Relaxed structures: R-3m NaRhO2(10-14) on Pn-3m SiC2N4(100)

5 cells of NaRhO2(10-14) on 2 of SiC2N4(100), with [3-2-1-1] along [010]; the film is strained by −4.2% and −4.5% in the plane and +2.8% along its normal. The learned potential PET-MAD placed the film on the substrate, for up to three pairs of terminations. DFT then relaxed up to 6 Å on each side of the interface, with the rest of the substrate held and the rest of the film rigid, and the same atoms of each slab alone.

The interface (24 C, 48 N, 45 Na, 90 O, 45 Rh and 12 Si atoms), relaxed in r2SCAN+rVV10:
264
Lattice="6.6394 0 0 0 13.2788 0 0 0 53.76" pbc="T T F"
N 6.25 0.354 7.115
N 6.25 6.994 7.115
C 5.962 1.147 7.926
C 5.962 7.787 7.926
N 5.722 2.094 8.795
N 5.722 8.734 8.795
Si 4.474 2.384 9.746
Si 4.474 9.023 9.746
N 3.151 1.415 9.976
N 3.151 8.054 9.976
C 2.099 1.264 10.569
N 4.364 3.817 10.604
C 2.099 7.904 10.569
N 4.364 10.457 10.604
C 5.108 4.778 10.749
C 5.108 11.418 10.749
N 5.747 5.762 10.934
N 5.747 12.401 10.934
N 1.057 1.089 11.124
N 1.057 7.728 11.124
Si 0.055 0.045 12.005
Si 0.055 6.684 12.005
N 5.674 0.966 12.934
N 0.966 5.674 12.934
N 5.674 7.605 12.934
N 0.966 12.313 12.934
C 4.98 1.66 13.628
C 1.66 4.98 13.628
C 4.98 8.299 13.628
C 1.66 11.619 13.628
N 4.286 2.354 14.322
N 2.354 4.286 14.322
N 4.286 8.993 14.322
N 2.354 10.925 14.322
Si 3.32 3.32 15.288
Si 3.32 9.959 15.288
N 2.354 2.354 16.254
N 4.286 4.286 16.254
N 2.354 8.993 16.254
N 4.286 10.925 16.254
C 1.66 1.66 16.948
C 4.98 4.98 16.948
C 1.66 8.299 16.948
C 4.98 11.619 16.948
N 0.966 0.966 17.642
N 5.674 5.674 17.642
N 0.966 7.605 17.642
N 5.674 12.313 17.642
Si 0 0 18.608
Si 0 6.639 18.608
N 5.674 0.966 19.574
N 0.966 5.674 19.574
N 5.674 7.605 19.574
N 0.966 12.313 19.574
C 4.98 1.66 20.268
C 1.66 4.98 20.268
C 4.98 8.299 20.268
C 1.66 11.619 20.268
N 4.286 2.354 20.962
N 2.354 4.286 20.962
N 4.286 8.993 20.962
N 2.354 10.925 20.962
Si 3.59 3.596 21.84
Si 3.273 9.908 21.955
N 4.8 4.63 22.405
N 2.365 8.687 22.772
N 4.141 10.841 23.045
C 5.82 4.643 23.066
C 2.345 7.513 23.054
C 4.942 11.766 23.125
N 2.558 3.326 23.272
N 2.31 6.332 23.347
N 5.713 12.685 23.258
C 1.813 2.282 23.45
N 1.113 1.35 23.595
Si 0.825 12.794 23.646
N 0.165 4.709 23.754
Si 1.835 4.872 24.037
N 0.768 12.6 25.4
N 2.315 4.707 25.629
C 2.841 3.623 26.05
C 0.664 11.492 25.956
N 3.287 2.62 26.49
N 0.499 10.427 26.501
Na 6.282 0.819 27.724
Na 2.295 6.114 27.808
Na 4.959 11.426 27.797
Na 0.966 3.489 28.031
Na 3.594 8.801 28.103
O 4.103 0.243 28.233
O 5.474 2.888 28.336
O 0.135 5.562 28.285
O 1.447 8.214 28.301
O 2.78 10.876 28.299
Rh 0.923 10.142 28.449
Rh 3.605 2.175 28.456
Rh 4.971 4.787 28.537
Rh 6.285 7.464 28.521
Rh 2.297 12.779 28.511
O 1.704 1.454 28.73
O 4.352 6.748 28.717
O 3.042 4.108 28.776
O 5.676 9.424 28.756
O 0.37 12.082 28.758
Na 4.419 0.093 30.53
O 3.577 2.15 30.519
O 4.878 4.847 30.523
O 6.187 7.495 30.505
O 0.908 10.136 30.524
O 2.227 12.811 30.495
Na 5.713 2.747 30.637
Na 0.409 5.414 30.619
Na 1.718 8.068 30.632
Na 3.058 10.735 30.621
Rh 1.681 1.457 30.768
Rh 3.014 4.104 30.793
Rh 4.318 6.773 30.77
Rh 5.661 9.428 30.784
Rh 0.356 12.08 30.783
O 6.467 0.722 31.032
O 1.16 3.377 31.024
O 2.472 6.03 31.03
O 3.795 8.699 31.015
O 5.147 11.348 31.035
O 1.607 1.493 32.862
O 2.932 4.144 32.883
O 4.256 6.807 32.861
O 5.587 9.459 32.874
O 0.282 12.114 32.875
Na 3.715 2.092 32.992
Na 5.031 4.757 33.045
Na 6.358 7.413 33.046
Na 1.056 10.067 33.008
Na 2.385 12.728 33.032
Rh 6.36 0.775 33.066
Rh 1.047 3.429 33.067
Rh 2.372 6.085 33.068
Rh 3.698 8.746 33.063
Rh 5.034 11.399 33.071
O 4.481 0.055 33.26
O 5.803 2.712 33.255
O 0.489 5.368 33.256
O 1.816 8.024 33.254
O 3.149 10.683 33.257
O 6.245 0.829 35.134
O 0.933 3.485 35.134
O 2.261 6.141 35.134
O 3.589 8.796 35.134
O 4.917 11.452 35.134
Rh 4.359 0.116 35.322
Na 1.702 1.445 35.322
Rh 5.687 2.771 35.322
Na 3.029 4.1 35.322
Rh 0.375 5.427 35.322
Na 4.357 6.756 35.322
Rh 1.703 8.083 35.322
Na 5.685 9.412 35.322
Rh 3.031 10.739 35.322
Na 0.374 12.068 35.322
O 3.797 2.06 35.507
O 5.125 4.716 35.507
O 6.452 7.372 35.507
O 1.141 10.028 35.507
O 2.469 12.683 35.507
O 4.243 0.17 37.392
O 5.571 2.826 37.392
O 0.259 5.482 37.392
O 1.587 8.137 37.392
O 2.915 10.793 37.392
Na 6.339 0.785 37.58
Rh 3.685 2.112 37.58
Na 1.028 3.441 37.58
Rh 5.013 4.768 37.58
Na 2.356 6.097 37.58
Rh 6.341 7.424 37.58
Na 3.684 8.753 37.58
Rh 1.029 10.079 37.58
Na 5.011 11.409 37.58
Rh 2.357 12.735 37.58
O 1.795 1.401 37.765
O 3.123 4.057 37.765
O 4.451 6.713 37.765
O 5.779 9.368 37.765
O 0.467 12.024 37.765
O 3.569 2.167 39.65
O 4.897 4.822 39.65
O 6.225 7.478 39.65
O 0.913 10.134 39.65
O 2.241 12.79 39.65
Na 4.338 0.126 39.838
Rh 1.683 1.453 39.838
Na 5.666 2.782 39.838
Rh 3.011 4.109 39.838
Na 0.354 5.438 39.838
Rh 4.339 6.765 39.838
Na 1.682 8.094 39.838
Rh 5.667 9.42 39.838
Na 3.01 10.75 39.838
Rh 0.356 12.076 39.838
O 6.433 0.742 40.023
O 1.121 3.398 40.023
O 2.449 6.054 40.023
O 3.777 8.709 40.023
O 5.105 11.365 40.023
O 1.568 1.508 41.908
O 2.896 4.163 41.908
O 4.223 6.819 41.908
O 5.551 9.475 41.908
O 0.24 12.131 41.908
Rh 6.316 0.794 42.079
Na 3.661 2.122 42.061
Rh 1.004 3.45 42.079
Na 4.989 4.778 42.061
Rh 2.332 6.106 42.079
Na 6.317 7.434 42.061
Rh 3.66 8.762 42.079
Na 1.006 10.089 42.061
Rh 4.988 11.418 42.079
Na 2.334 12.745 42.061
O 4.423 0.081 42.234
O 5.751 2.737 42.234
O 0.439 5.393 42.234
O 1.767 8.048 42.234
O 3.095 10.704 42.234
O 6.172 0.864 44.138
O 0.861 3.52 44.138
O 2.189 6.175 44.138
O 3.517 8.831 44.138
O 4.845 11.487 44.138
Rh 4.3 0.14 44.322
Rh 5.628 2.796 44.322
Rh 0.316 5.451 44.322
Rh 1.644 8.107 44.322
Rh 2.972 10.763 44.322
Na 1.619 1.481 44.358
Na 2.947 4.137 44.358
Na 4.275 6.793 44.358
Na 5.603 9.448 44.358
Na 0.291 12.104 44.358
O 3.745 2.078 44.54
O 5.073 4.733 44.54
O 6.401 7.389 44.54
O 1.09 10.045 44.54
O 2.417 12.701 44.54
O 4.185 0.195 46.386
O 5.513 2.851 46.386
O 0.202 5.506 46.386
O 1.529 8.162 46.386
O 2.857 10.818 46.386
Rh 3.596 2.15 46.539
Rh 4.924 4.806 46.539
Rh 6.252 7.461 46.539
Rh 0.94 10.117 46.539
Rh 2.268 12.773 46.539
O 1.764 1.406 46.72
O 3.092 4.062 46.72
O 4.419 6.717 46.72
O 5.747 9.373 46.72
O 0.436 12.029 46.72
Na 6.282 0.808 46.758
Na 0.971 3.464 46.758
Na 2.299 6.12 46.758
Na 3.626 8.775 46.758
Na 4.954 11.431 46.758

The slab of Pn-3m SiC2N4(100) alone (24 C, 48 N and 12 Si atoms), relaxed in r2SCAN+rVV10:
84
Lattice="6.6394 0 0 0 13.2788 0 0 0 32" pbc="T T F"
N 6.25 0.354 6.62
N 6.25 6.994 6.62
C 5.962 1.147 7.431
C 5.962 7.787 7.431
N 5.722 2.094 8.3
N 5.722 8.734 8.3
Si 4.474 2.384 9.25
Si 4.474 9.023 9.25
N 3.151 1.415 9.481
N 3.151 8.054 9.481
C 2.099 1.264 10.073
N 4.364 3.817 10.109
C 2.099 7.904 10.073
N 4.364 10.457 10.109
C 5.108 4.778 10.254
C 5.108 11.418 10.254
N 5.747 5.762 10.438
N 5.747 12.401 10.438
N 1.057 1.089 10.629
N 1.057 7.728 10.629
Si 0.055 0.045 11.51
Si 0.055 6.684 11.51
N 5.674 0.966 12.439
N 0.966 5.674 12.439
N 5.674 7.605 12.439
N 0.966 12.313 12.439
C 4.98 1.66 13.133
C 1.66 4.98 13.133
C 4.98 8.299 13.133
C 1.66 11.619 13.133
N 4.286 2.354 13.827
N 2.354 4.286 13.827
N 4.286 8.993 13.827
N 2.354 10.925 13.827
Si 3.32 3.32 14.793
Si 3.32 9.959 14.793
N 2.354 2.354 15.759
N 4.286 4.286 15.759
N 2.354 8.993 15.759
N 4.286 10.925 15.759
C 1.66 1.66 16.453
C 4.98 4.98 16.453
C 1.66 8.299 16.453
C 4.98 11.619 16.453
N 0.966 0.966 17.146
N 5.674 5.674 17.146
N 0.966 7.605 17.146
N 5.674 12.313 17.146
Si 0 0 18.112
Si 0 6.639 18.112
N 5.674 0.966 19.078
N 0.966 5.674 19.078
N 5.674 7.605 19.078
N 0.966 12.313 19.078
C 4.98 1.66 19.772
C 1.66 4.98 19.772
C 4.98 8.299 19.772
C 1.66 11.619 19.772
N 4.286 2.354 20.466
N 2.354 4.286 20.466
N 4.286 8.993 20.466
N 2.354 10.925 20.466
Si 3.714 3.727 21.2
N 4.859 4.905 21.499
Si 3.303 9.96 21.616
C 5.97 4.868 21.998
N 4.666 10.998 22.103
N 0.433 4.894 22.448
N 2.91 8.31 22.414
N 1.403 1.377 22.528
C 5.163 12.016 22.479
C 2.144 2.282 22.634
N 2.858 3.344 22.74
N 5.663 13.096 22.831
C 2.745 7.25 22.921
N 2.297 10.64 22.992
Si 1.783 4.715 23.446
N 2.61 6.14 23.501
C 1.841 11.555 23.59
Si 0.363 0.389 23.655
N 1.365 12.487 24.275
N 0.027 1.692 24.753
C 0.605 2.764 24.786
N 1.197 3.834 24.804

The strained slab of R-3m NaRhO2(10-14) alone (45 Na, 90 O and 45 Rh atoms), relaxed in r2SCAN+rVV10:
180
Lattice="6.6394 0 0 0 13.2788 0 0 0 32" pbc="T T F"
Na 6.367 0.771 6.72
Na 1.056 3.426 6.716
Na 2.383 6.082 6.718
Na 3.711 8.738 6.719
Na 5.039 11.393 6.713
O 4.23 0.179 6.791
O 5.558 2.835 6.792
O 0.247 5.491 6.791
O 1.574 8.146 6.792
O 2.902 10.802 6.791
Rh 3.738 2.085 6.996
Rh 5.066 4.741 6.996
Rh 6.394 7.397 6.996
Rh 1.082 10.052 6.996
Rh 2.41 12.708 6.996
O 1.811 1.389 7.192
O 3.139 4.045 7.192
O 4.466 6.7 7.192
O 5.794 9.356 7.192
O 0.483 12.012 7.192
O 3.585 2.161 8.991
O 4.913 4.817 8.991
O 6.241 7.473 8.99
O 0.929 10.129 8.991
O 2.257 12.784 8.99
Na 4.399 0.094 9.171
Rh 1.715 1.437 9.233
Na 5.727 2.751 9.171
Rh 3.043 4.092 9.233
Na 0.415 5.406 9.171
Rh 4.371 6.748 9.233
Na 1.743 8.062 9.171
Rh 5.698 9.404 9.233
Na 3.071 10.718 9.17
Rh 0.387 12.059 9.233
O 6.488 0.71 9.442
O 1.177 3.365 9.443
O 2.505 6.021 9.443
O 3.833 8.677 9.442
O 5.161 11.333 9.443
O 1.595 1.495 11.321
O 2.923 4.151 11.321
O 4.251 6.807 11.321
O 5.579 9.463 11.321
O 0.268 12.119 11.321
Rh 6.35 0.778 11.499
Na 3.693 2.107 11.507
Rh 1.039 3.433 11.499
Na 5.02 4.763 11.507
Rh 2.367 6.089 11.499
Na 6.348 7.418 11.507
Rh 3.695 8.745 11.499
Na 1.037 10.074 11.507
Rh 5.023 11.401 11.5
Na 2.365 12.73 11.507
O 4.463 0.062 11.679
O 5.79 2.718 11.679
O 0.479 5.373 11.679
O 1.807 8.029 11.679
O 3.135 10.685 11.679
O 6.226 0.837 13.563
O 0.915 3.492 13.563
O 2.243 6.148 13.563
O 3.571 8.804 13.563
O 4.898 11.46 13.563
Rh 4.341 0.123 13.751
Na 1.683 1.452 13.752
Rh 5.668 2.779 13.751
Na 3.011 4.108 13.752
Rh 0.357 5.434 13.751
Na 4.339 6.764 13.752
Rh 1.685 8.09 13.751
Na 5.667 9.419 13.752
Rh 3.013 10.746 13.751
Na 0.355 12.075 13.752
O 3.778 2.068 13.937
O 5.106 4.724 13.937
O 6.434 7.379 13.937
O 1.123 10.035 13.937
O 2.45 12.691 13.937
O 4.225 0.178 15.822
O 5.553 2.833 15.822
O 0.241 5.489 15.822
O 1.569 8.145 15.822
O 2.897 10.801 15.822
Na 6.321 0.793 16.01
Rh 3.667 2.12 16.009
Na 1.01 3.449 16.01
Rh 4.995 4.775 16.009
Na 2.337 6.105 16.01
Rh 6.323 7.431 16.009
Na 3.665 8.76 16.01
Rh 1.011 10.087 16.009
Na 4.993 11.416 16.01
Rh 2.339 12.743 16.009
O 1.777 1.409 16.194
O 3.105 4.064 16.194
O 4.433 6.72 16.194
O 5.761 9.376 16.194
O 0.449 12.032 16.194
O 3.551 2.174 18.079
O 4.879 4.83 18.079
O 6.207 7.486 18.079
O 0.895 10.142 18.079
O 2.223 12.797 18.079
Na 4.319 0.134 18.268
Rh 1.665 1.461 18.267
Na 5.647 2.79 18.268
Rh 2.993 4.116 18.267
Na 0.336 5.445 18.268
Rh 4.321 6.772 18.267
Na 1.664 8.101 18.268
Rh 5.649 9.428 18.267
Na 2.992 10.757 18.268
Rh 0.337 12.084 18.267
O 6.415 0.75 18.452
O 1.103 3.405 18.452
O 2.431 6.061 18.452
O 3.759 8.717 18.452
O 5.087 11.373 18.452
O 1.549 1.515 20.337
O 2.877 4.171 20.337
O 4.205 6.827 20.337
O 5.533 9.482 20.337
O 0.222 12.138 20.337
Rh 6.297 0.802 20.509
Na 3.643 2.13 20.491
Rh 0.986 3.458 20.509
Na 4.971 4.786 20.491
Rh 2.314 6.114 20.509
Na 6.299 7.441 20.491
Rh 3.642 8.769 20.509
Na 0.987 10.097 20.491
Rh 4.97 11.425 20.509
Na 2.315 12.753 20.491
O 4.405 0.089 20.664
O 5.733 2.744 20.664
O 0.421 5.4 20.664
O 1.749 8.056 20.664
O 3.077 10.712 20.664
O 6.154 0.871 22.568
O 0.843 3.527 22.568
O 2.171 6.183 22.568
O 3.498 8.839 22.568
O 4.826 11.494 22.568
Rh 4.282 0.147 22.751
Na 1.601 1.488 22.787
Rh 5.61 2.803 22.751
Na 2.929 4.144 22.787
Rh 0.298 5.459 22.751
Na 4.257 6.8 22.787
Rh 1.626 8.115 22.751
Na 5.585 9.456 22.787
Rh 2.954 10.77 22.751
Na 0.273 12.111 22.787
O 3.727 2.085 22.97
O 5.055 4.741 22.97
O 6.383 7.397 22.97
O 1.071 10.052 22.97
O 2.399 12.708 22.97
O 4.167 0.202 24.816
O 5.495 2.858 24.816
O 0.183 5.514 24.816
O 1.511 8.17 24.816
O 2.839 10.825 24.816
Rh 3.578 2.157 24.969
Rh 4.906 4.813 24.969
Rh 6.234 7.469 24.969
Rh 0.922 10.125 24.969
Rh 2.25 12.78 24.969
O 1.745 1.413 25.15
O 3.073 4.069 25.15
O 4.401 6.725 25.15
O 5.729 9.381 25.15
O 0.418 12.036 25.15
Na 6.264 0.816 25.187
Na 0.953 3.471 25.187
Na 2.28 6.127 25.187
Na 3.608 8.783 25.187
Na 4.936 11.439 25.187
